Relaxed structures from a DFT study of an adlayer of Me-amd on Ru(10-11)

They can include metastable forms and reference structures, such as a clean host or a free molecule. Learned potentials proposed many of the starting structures, and made any amorphous part.

A slab (C12H27N6Ru56), relaxed in rev-vdW-DF2 with the first 28 atoms held:
101
Lattice="9.7555 0 0 -4.8777 9.4871 0 0 0 25" pbc="T T F"
Ru 3.493 0 6
Ru 8.371 1.355 6
Ru 3.493 2.711 6
Ru -1.385 4.066 6
Ru 3.493 5.421 6
Ru -1.385 6.777 6
Ru 3.493 8.132 6
Ru 0.866 0 6.343
Ru 5.743 1.355 6.343
Ru 0.866 2.711 6.343
Ru 5.744 4.066 6.343
Ru 0.866 5.421 6.343
Ru 5.744 6.777 6.343
Ru 0.866 8.132 6.343
Ru 7.241 0 8.058
Ru 2.363 1.355 8.058
Ru 7.241 2.711 8.058
Ru 2.363 4.066 8.058
Ru -2.515 5.421 8.058
Ru 2.363 6.777 8.058
Ru -2.515 8.132 8.058
Ru 4.614 0 8.401
Ru -0.264 1.355 8.401
Ru 4.614 2.711 8.401
Ru -0.264 4.066 8.401
Ru 4.614 5.421 8.401
Ru -0.264 6.777 8.401
Ru 4.614 8.132 8.401
Ru 6.102 1.364 10.141
Ru 1.234 2.728 10.113
Ru 6.093 4.072 10.148
Ru 1.222 5.428 10.09
Ru 1.224 0.004 10.162
Ru 6.09 6.777 10.161
Ru 1.236 8.137 10.158
Ru 3.477 1.361 10.483
Ru 8.348 2.712 10.474
Ru 3.468 4.076 10.489
Ru -1.421 5.423 10.458
Ru -1.421 8.13 10.466
Ru 3.469 9.48 10.522
Ru 3.505 6.807 10.556
Ru 0.171 1.419 12.107
Ru 0.162 4.082 12.107
Ru 0.17 6.771 12.097
Ru 0.11 9.472 12.098
Ru 5.033 2.706 12.173
Ru 4.979 5.384 12.202
Ru 5.047 8.151 12.234
Ru 7.262 4.065 12.4
Ru 7.289 1.372 12.491
Ru 2.311 5.46 12.518
Ru -2.436 6.716 12.466
Ru 2.341 8.179 12.537
Ru -2.512 9.484 12.453
Ru 2.378 2.714 12.571
N 3.944 2.693 13.969
N 3.795 5.125 13.951
N -3.618 8.85 14.244
H 0.118 1.142 14.277
C 3.208 3.857 14.278
H 4.499 0.759 14.535
N 7.324 1.26 14.547
N -2.416 6.888 14.527
H -1.484 3.107 14.602
N 1.882 8.502 14.569
H -1.14 5.262 14.722
H 1.045 6.591 14.666
H 4.323 6.996 14.706
C 0.497 0.375 14.977
C 4.097 1.671 15.003
C 4.129 5.986 15.089
C -3.05 7.901 15.071
C 6.939 0.175 15.222
C 7.704 2.456 15.285
C 1.126 7.487 15.298
C -1.811 5.855 15.358
H 3.142 1.413 15.488
H 1.663 2.945 15.48
C 2.321 3.821 15.512
H 1.672 4.705 15.533
H 0.099 7.838 15.504
H 4.497 9.422 15.475
H 6.82 3.021 15.637
H 5.034 5.599 15.592
H 1.111 0.904 15.729
H 4.799 2.032 15.776
H -2.579 5.181 15.778
H 3.318 6.041 15.832
H 8.354 2.239 16.154
H -1.217 6.269 16.19
H 1.596 7.205 16.258
H 2.907 3.786 16.451
C -3.192 8.037 16.567
C 6.681 0.229 16.713
H 5.507 8.146 16.854
H -2.668 8.935 16.936
H 0.776 9.393 16.94
H 6.812 1.234 17.123
H -2.789 7.168 17.094
H 2.478 9.033 17.257

A slab (C12H27N6Ru56), relaxed in rev-vdW-DF2 with the first 28 atoms held:
101
Lattice="9.7555 0 0 -4.8777 9.4871 0 0 0 25" pbc="T T F"
Ru 3.493 0 6
Ru 8.371 1.355 6
Ru 3.493 2.711 6
Ru -1.385 4.066 6
Ru 3.493 5.421 6
Ru -1.385 6.777 6
Ru 3.493 8.132 6
Ru 0.866 0 6.343
Ru 5.743 1.355 6.343
Ru 0.866 2.711 6.343
Ru 5.744 4.066 6.343
Ru 0.866 5.421 6.343
Ru 5.744 6.777 6.343
Ru 0.866 8.132 6.343
Ru 7.241 0 8.058
Ru 2.363 1.355 8.058
Ru 7.241 2.711 8.058
Ru 2.363 4.066 8.058
Ru -2.515 5.421 8.058
Ru 2.363 6.777 8.058
Ru -2.515 8.132 8.058
Ru 4.614 0 8.401
Ru -0.264 1.355 8.401
Ru 4.614 2.711 8.401
Ru -0.264 4.066 8.401
Ru 4.614 5.421 8.401
Ru -0.264 6.777 8.401
Ru 4.614 8.132 8.401
Ru 6.097 1.364 10.149
Ru 1.227 2.722 10.104
Ru 6.101 4.072 10.148
Ru 1.232 5.426 10.108
Ru 1.23 0.007 10.161
Ru 6.099 6.779 10.151
Ru 1.23 8.138 10.159
Ru 8.335 0.012 10.493
Ru 3.475 1.358 10.501
Ru 8.341 2.711 10.471
Ru 3.468 4.072 10.485
Ru -1.416 5.434 10.472
Ru 3.482 6.788 10.51
Ru -1.425 8.131 10.49
Ru 0.18 1.389 12.111
Ru 0.17 4.069 12.111
Ru 0.188 6.756 12.11
Ru 4.998 8.148 12.13
Ru 0.122 9.482 12.123
Ru 5.021 2.727 12.17
Ru 5.023 5.414 12.172
Ru 7.269 4.07 12.405
Ru 7.313 1.385 12.5
Ru 2.353 2.701 12.548
Ru -2.439 6.764 12.495
Ru 2.354 8.177 12.521
Ru -2.521 9.461 12.514
Ru 2.353 5.446 12.556
N 3.902 2.858 13.944
N 3.913 5.291 13.946
C 3.252 4.078 14.276
N 1.857 8.52 14.542
N -3.041 9.12 14.529
H 4.517 0.972 14.596
N 7.488 1.224 14.553
H 0.832 1.464 14.589
H -1.194 3 14.626
H -1.17 5.175 14.634
H 0.862 6.685 14.61
N -2.267 6.937 14.55
H 4.519 7.181 14.595
C 4.205 1.931 15.037
C 4.214 6.22 15.037
C 7.025 0.162 15.214
C 1.005 0.596 15.246
C -2.742 7.995 15.206
C 7.958 2.379 15.305
C -1.789 5.787 15.306
C 1.025 7.558 15.261
H 0.018 0.166 15.496
C 2.407 4.078 15.539
H 0.035 7.984 15.5
H 5.032 2.342 15.643
H 1.753 3.2 15.557
H 1.761 4.962 15.566
H 5.046 5.813 15.64
H 3.342 1.748 15.694
H 7.118 2.996 15.674
H -2.625 5.159 15.665
H 3.354 6.399 15.698
H 1.472 0.954 16.183
H 8.594 2.103 16.166
H -1.167 6.071 16.174
H 1.488 7.21 16.204
H 3.03 4.07 16.454
C 6.784 0.209 16.707
C -2.988 7.952 16.698
H -4.046 8.165 16.918
H 0.849 9.485 16.931
H 7.028 1.183 17.138
H -2.748 6.978 17.132
H -2.394 8.72 17.222
H 2.502 8.928 17.23

A slab (C16H36N8Ru56), relaxed in rev-vdW-DF2 with the first 28 atoms held:
116
Lattice="9.7555 0 0 -4.8777 9.4871 0 0 0 25" pbc="T T F"
Ru 3.493 0 6
Ru 8.371 1.355 6
Ru 3.493 2.711 6
Ru -1.385 4.066 6
Ru 3.493 5.421 6
Ru -1.385 6.777 6
Ru 3.493 8.132 6
Ru 0.866 0 6.343
Ru 5.743 1.355 6.343
Ru 0.866 2.711 6.343
Ru 5.744 4.066 6.343
Ru 0.866 5.421 6.343
Ru 5.744 6.777 6.343
Ru 0.866 8.132 6.343
Ru 7.241 0 8.058
Ru 2.363 1.355 8.058
Ru 7.241 2.711 8.058
Ru 2.363 4.066 8.058
Ru -2.515 5.421 8.058
Ru 2.363 6.777 8.058
Ru -2.515 8.132 8.058
Ru 4.614 0 8.401
Ru -0.264 1.355 8.401
Ru 4.614 2.711 8.401
Ru -0.264 4.066 8.401
Ru 4.614 5.421 8.401
Ru -0.264 6.777 8.401
Ru 4.614 8.132 8.401
Ru 6.104 1.37 10.12
Ru 6.094 4.072 10.147
Ru 6.102 6.785 10.11
Ru 1.216 8.143 10.14
Ru 1.22 0.018 10.152
Ru 1.21 2.718 10.176
Ru 1.201 5.405 10.162
Ru 3.437 6.761 10.432
Ru 8.342 0.007 10.466
Ru 3.457 1.355 10.504
Ru -1.397 2.746 10.505
Ru 3.461 4.04 10.501
Ru -1.347 5.425 10.538
Ru -1.389 8.139 10.509
Ru 0.077 1.336 12.135
Ru 5.041 2.719 12.143
Ru 4.997 5.438 12.088
Ru 5.03 8.125 12.071
Ru 0.185 9.485 12.108
Ru 0.124 6.82 12.238
Ru 0.129 4.016 12.29
Ru 2.407 5.441 12.434
Ru -2.566 6.788 12.37
Ru 2.456 8.107 12.407
Ru 7.258 1.423 12.531
Ru 2.427 2.665 12.504
Ru 7.195 4.174 12.532
Ru -2.566 9.469 12.541
H 4.355 0.41 13.871
N 8.833 1.398 14.065
N 5.844 1.949 14.085
N 2.612 6.766 14.223
H 3.907 8.826 14.162
N 0.354 7.184 14.286
N -0.112 3.558 14.354
H 4.616 6.217 14.351
H -1.667 7.455 14.407
C 5.172 0.772 14.586
N 2.622 2.433 14.573
N 6.695 4.015 14.609
N 2.019 0.21 14.691
H 2.668 4.481 14.688
C 8.568 0.189 14.825
H 1.002 5.192 14.845
H 0.982 9.445 14.827
C -0.6 2.458 14.87
H 4.227 3.748 14.855
C 1.512 7.161 14.924
H -3.662 7.808 14.924
C 6.181 2.882 15.035
H -2.849 6.025 14.99
C 3.813 6.562 15.027
C 3.177 3.632 15.146
C -0.797 7.489 15.075
H 7.525 0.128 15.164
C 2.334 1.362 15.307
C 0.353 4.497 15.349
H 4.558 0.998 15.463
H 4.16 7.472 15.526
H -0.758 8.502 15.493
C 6.715 5.113 15.555
C -3.295 8.615 15.563
H 9.198 0.118 15.711
H -0.473 5.05 15.809
H 3.651 5.809 15.813
H -0.942 6.79 15.913
H 5.752 5.223 16.082
H 3.085 3.719 16.244
H 0.917 4.006 16.155
H -2.51 8.223 16.229
H -2.259 5.011 16.329
H -4.105 8.9 16.25
C -0.78 2.362 16.37
C 1.591 7.417 16.411
C 5.913 2.612 16.5
H 8.268 1.585 16.66
H 2.569 7.81 16.71
H 0.819 8.119 16.749
C 2.464 1.354 16.824
H 6.164 1.576 16.765
H 4.856 2.764 16.758
H -1.136 3.313 16.78
H 0.17 2.148 16.878
H 1.437 6.471 16.964
H 3.366 0.793 17.13
H 6.501 3.276 17.14
H 1.622 0.839 17.301
H 2.53 2.355 17.262

A slab (C16H36N8Ru56), relaxed in rev-vdW-DF2 with the first 28 atoms held:
116
Lattice="9.7555 0 0 -4.8777 9.4871 0 0 0 25" pbc="T T F"
Ru 3.493 0 6
Ru 8.371 1.355 6
Ru 3.493 2.711 6
Ru -1.385 4.066 6
Ru 3.493 5.421 6
Ru -1.385 6.777 6
Ru 3.493 8.132 6
Ru 0.866 0 6.343
Ru 5.743 1.355 6.343
Ru 0.866 2.711 6.343
Ru 5.744 4.066 6.343
Ru 0.866 5.421 6.343
Ru 5.744 6.777 6.343
Ru 0.866 8.132 6.343
Ru 7.241 0 8.058
Ru 2.363 1.355 8.058
Ru 7.241 2.711 8.058
Ru 2.363 4.066 8.058
Ru -2.515 5.421 8.058
Ru 2.363 6.777 8.058
Ru -2.515 8.132 8.058
Ru 4.614 0 8.401
Ru -0.264 1.355 8.401
Ru 4.614 2.711 8.401
Ru -0.264 4.066 8.401
Ru 4.614 5.421 8.401
Ru -0.264 6.777 8.401
Ru 4.614 8.132 8.401
Ru 6.104 1.37 10.12
Ru 6.094 4.072 10.147
Ru 6.102 6.785 10.11
Ru 1.216 8.142 10.14
Ru 1.22 0.017 10.152
Ru 1.209 2.717 10.176
Ru 1.2 5.404 10.162
Ru 3.437 6.761 10.432
Ru 8.341 0.007 10.466
Ru 3.456 1.355 10.504
Ru -1.398 2.746 10.505
Ru 3.461 4.04 10.501
Ru -1.347 5.425 10.538
Ru -1.389 8.138 10.509
Ru 0.077 1.335 12.135
Ru 5.041 2.718 12.143
Ru 4.997 5.438 12.089
Ru 5.029 8.125 12.072
Ru 0.185 9.485 12.108
Ru 0.124 6.819 12.237
Ru 0.128 4.015 12.29
Ru 2.407 5.44 12.434
Ru -2.567 6.787 12.371
Ru 2.455 8.106 12.408
Ru 7.258 1.422 12.53
Ru 2.427 2.664 12.504
Ru 7.194 4.174 12.534
Ru -2.567 9.468 12.542
H 4.351 0.411 13.866
N 8.831 1.396 14.065
N 5.843 1.946 14.084
N 2.61 6.764 14.224
H 3.905 8.824 14.161
N 0.351 7.179 14.284
N -0.113 3.556 14.355
H 4.614 6.216 14.353
H -1.672 7.439 14.407
C 5.172 0.768 14.58
N 2.621 2.431 14.574
N 6.693 4.012 14.611
N 2.018 0.208 14.691
H 2.667 4.479 14.69
C 8.567 0.186 14.825
H 1.003 5.188 14.848
H 0.981 9.44 14.818
C -0.601 2.455 14.87
H 4.226 3.745 14.856
C 1.508 7.158 14.924
H -3.663 7.805 14.924
C 6.18 2.878 15.036
H -2.855 6.022 14.998
C 3.811 6.56 15.029
C 3.176 3.63 15.147
C -0.801 7.484 15.072
H 7.525 0.125 15.167
C 2.333 1.36 15.307
C 0.352 4.494 15.351
H 4.558 0.991 15.46
H 4.157 7.471 15.528
H -0.766 8.501 15.481
C 6.713 5.108 15.561
C -3.296 8.613 15.564
H 9.199 0.115 15.709
H -0.474 5.048 15.809
H 3.649 5.807 15.815
H -0.941 6.792 15.918
H 5.75 5.215 16.089
H 3.084 3.716 16.245
H 0.914 4.001 16.158
H -2.511 8.221 16.229
H -2.26 5.005 16.333
H -4.105 8.898 16.251
C -0.782 2.358 16.371
C 1.583 7.418 16.41
C 5.911 2.605 16.5
H 8.265 1.582 16.659
H 2.567 7.79 16.716
H 0.824 8.138 16.739
C 2.461 1.353 16.824
H 6.164 1.568 16.761
H 4.854 2.754 16.757
H -1.139 3.31 16.781
H 0.167 2.143 16.879
H 1.402 6.478 16.966
H 3.365 0.796 17.132
H 6.497 3.268 17.143
H 1.62 0.836 17.301
H 2.524 2.354 17.262

A slab (C16H36N8Ru56), relaxed in rev-vdW-DF2 with the first 28 atoms held:
116
Lattice="9.7555 0 0 -4.8777 9.4871 0 0 0 25" pbc="T T F"
Ru 3.493 0 6
Ru 8.371 1.355 6
Ru 3.493 2.711 6
Ru -1.385 4.066 6
Ru 3.493 5.421 6
Ru -1.385 6.777 6
Ru 3.493 8.132 6
Ru 0.866 0 6.343
Ru 5.743 1.355 6.343
Ru 0.866 2.711 6.343
Ru 5.744 4.066 6.343
Ru 0.866 5.421 6.343
Ru 5.744 6.777 6.343
Ru 0.866 8.132 6.343
Ru 7.241 0 8.058
Ru 2.363 1.355 8.058
Ru 7.241 2.711 8.058
Ru 2.363 4.066 8.058
Ru -2.515 5.421 8.058
Ru 2.363 6.777 8.058
Ru -2.515 8.132 8.058
Ru 4.614 0 8.401
Ru -0.264 1.355 8.401
Ru 4.614 2.711 8.401
Ru -0.264 4.066 8.401
Ru 4.614 5.421 8.401
Ru -0.264 6.777 8.401
Ru 4.614 8.132 8.401
Ru 1.217 0.018 10.134
Ru 6.109 1.382 10.117
Ru 6.088 6.766 10.13
Ru 1.223 8.123 10.122
Ru 1.21 2.722 10.19
Ru 6.111 4.081 10.156
Ru 1.194 5.42 10.169
Ru 8.342 0.026 10.462
Ru 3.452 1.365 10.478
Ru -1.392 2.733 10.514
Ru 3.459 4.059 10.486
Ru 3.45 6.758 10.451
Ru -1.395 8.112 10.49
Ru -1.372 5.437 10.571
Ru 5.056 0.001 12.053
Ru 5.045 2.709 12.122
Ru 5.034 5.44 12.111
Ru 5.003 8.134 12.062
Ru 0.124 1.319 12.175
Ru 0.112 3.999 12.269
Ru 0.134 6.823 12.283
Ru 2.397 8.139 12.365
Ru -2.502 9.478 12.407
Ru 7.271 1.421 12.533
Ru 2.445 2.716 12.529
Ru 2.452 5.429 12.464
Ru -2.523 6.844 12.478
Ru 7.2 4.154 12.562
H 0.507 9.366 13.93
N 8.825 1.349 14.142
N 5.716 1.954 14.053
H 3.894 0.89 14.25
H 4.282 7.091 14.22
H 3.44 8.831 14.241
N -0.13 3.52 14.344
N 3.428 5.217 14.338
N 0.009 7.31 14.392
N -2.252 7.838 14.385
C 4.967 0.787 14.456
H 2.071 7.269 14.461
N 2.758 3.02 14.594
H 1.134 5.096 14.606
H -4.161 8.579 14.552
N 6.69 3.93 14.675
C 8.401 0.196 14.932
H 1.672 1.302 14.911
C -0.575 2.428 14.917
C 6.063 2.838 15.04
C 4.123 6.315 14.977
C -1.087 7.658 15.049
C 3.198 4.157 15.13
C 0.364 4.585 15.18
H -2.374 5.788 15.234
C 1.234 7.381 15.166
C -3.358 8.269 15.227
H 5.105 5.989 15.311
H 7.42 0.365 15.397
H -0.41 5.322 15.384
H 5.112 0.493 15.505
C 2.276 2 15.502
C 7.058 4.868 15.721
H 1.345 8.333 15.706
H 4.227 9.399 15.731
H 3.593 6.763 15.841
H 1.333 6.577 15.913
H -3.731 7.477 15.897
H -3.087 9.12 15.866
H 3.084 1.424 15.984
H 0.791 4.238 16.13
H 1.662 2.413 16.311
C -0.694 2.279 16.423
H -1.886 4.493 16.359
H 6.222 5.107 16.398
C 5.764 2.478 16.478
H 4.692 2.335 16.642
C 3.308 4.366 16.631
C -1.071 7.815 16.562
H 6.238 1.521 16.749
H 8.049 1.98 16.7
H -0.034 1.486 16.804
H 4.309 4.705 16.924
H 2.612 5.161 16.947
H -1.088 8.872 16.878
H -0.459 3.195 16.969
H -1.961 7.345 17.004
H -0.19 7.347 17.013
H 6.123 3.233 17.182
H 3.075 3.471 17.214

A slab (C16H36N8Ru56), relaxed in rev-vdW-DF2 with the first 28 atoms held:
116
Lattice="9.7555 0 0 -4.8777 9.4871 0 0 0 25" pbc="T T F"
Ru 3.493 0 6
Ru 8.371 1.355 6
Ru 3.493 2.711 6
Ru -1.385 4.066 6
Ru 3.493 5.421 6
Ru -1.385 6.777 6
Ru 3.493 8.132 6
Ru 0.866 0 6.343
Ru 5.743 1.355 6.343
Ru 0.866 2.711 6.343
Ru 5.744 4.066 6.343
Ru 0.866 5.421 6.343
Ru 5.744 6.777 6.343
Ru 0.866 8.132 6.343
Ru 7.241 0 8.058
Ru 2.363 1.355 8.058
Ru 7.241 2.711 8.058
Ru 2.363 4.066 8.058
Ru -2.515 5.421 8.058
Ru 2.363 6.777 8.058
Ru -2.515 8.132 8.058
Ru 4.614 0 8.401
Ru -0.264 1.355 8.401
Ru 4.614 2.711 8.401
Ru -0.264 4.066 8.401
Ru 4.614 5.421 8.401
Ru -0.264 6.777 8.401
Ru 4.614 8.132 8.401
Ru 6.086 1.365 10.147
Ru 1.202 2.703 10.141
Ru 6.1 4.049 10.138
Ru 1.225 5.436 10.145
Ru 6.095 6.789 10.132
Ru 1.2 0.023 10.153
Ru 1.232 8.15 10.177
Ru 3.471 1.389 10.502
Ru 8.323 2.702 10.489
Ru 3.486 4.056 10.489
Ru -1.409 5.43 10.471
Ru 3.469 6.79 10.497
Ru -1.419 8.155 10.465
Ru 3.487 9.478 10.549
Ru 5.044 0.013 12.122
Ru 0.141 4.089 12.086
Ru 5.055 5.404 12.079
Ru 0.134 6.769 12.104
Ru 0.115 1.399 12.214
Ru 5.013 8.104 12.191
Ru 5.004 2.729 12.261
Ru 2.375 0.046 12.448
Ru 2.427 5.416 12.435
Ru -2.523 6.801 12.392
Ru 7.269 1.361 12.507
Ru 2.352 2.743 12.453
Ru 7.334 4.059 12.482
Ru 2.364 8.09 12.596
H -0.272 7.074 13.901
H 5.272 5.286 14.004
H -0.216 8.956 13.996
N 5.953 7.309 14.082
N 8.66 1.591 14.189
N 2.65 3.986 14.22
N 4.743 2.957 14.367
N -1.581 3.878 14.415
H 0.668 4.574 14.391
H 3.919 8.993 14.398
C 0.15 7.99 14.479
N -2.691 9.269 14.513
H 6.234 1.548 14.741
H -1.968 5.896 14.706
C 5.196 6.201 14.656
N 1.542 7.925 14.716
H 3.475 1.33 14.871
C -1.155 2.737 14.944
C 3.755 3.628 14.941
H 4.152 6.47 14.856
C 8.818 0.402 15.03
C 1.54 4.473 15.048
C -3.302 8.216 14.99
C 5.666 2.312 15.293
C -1.647 5.036 15.302
C 2.688 0.8 15.405
H -0.497 7.896 15.372
H 1.76 5.46 15.483
H 0.005 0.423 15.587
H 1.898 1.536 15.644
H 5.644 5.822 15.587
H 6.369 3.026 15.74
H 7.992 0.322 15.752
H -0.676 5.291 15.759
H 1.3 3.765 15.857
H 5.129 1.813 16.117
H -2.373 4.877 16.12
C 1.865 7.866 16.051
H 3.096 0.398 16.347
C -0.858 2.646 16.427
C 3.789 3.943 16.418
N 2.951 7.282 16.482
C -3.497 7.975 16.462
H 0.056 2.074 16.631
H 3.348 4.932 16.597
H 5.222 7.67 16.638
H 0.249 9.252 16.603
H 4.812 3.945 16.81
H -2.835 7.168 16.826
H 8.079 2.113 16.941
H -0.754 3.627 16.896
H 3.212 3.202 17.001
C 0.932 8.535 17.063
H -3.294 8.87 17.059
H 0.336 7.797 17.627
H 1.538 9.079 17.803
C 3.201 7.266 17.909
H 4.07 6.62 18.117
H 3.444 8.267 18.327
H 2.357 6.868 18.506
